Relaxed crystal structures

Pb2SnO4 (P42/mbc), relaxed in r2SCANh:
{"group": "P4_2/mbc", "cell": {"a": 8.798, "c": 6.319}, "sites": [["Sn", "4d", 0, 0.5, 0.25], ["Pb", "8h", 0.1437, 0.1622, 0], ["O", "8g", 0.3353, 0.8353, 0.25], ["O", "8h", 0.0964, 0.6222, 0]]}
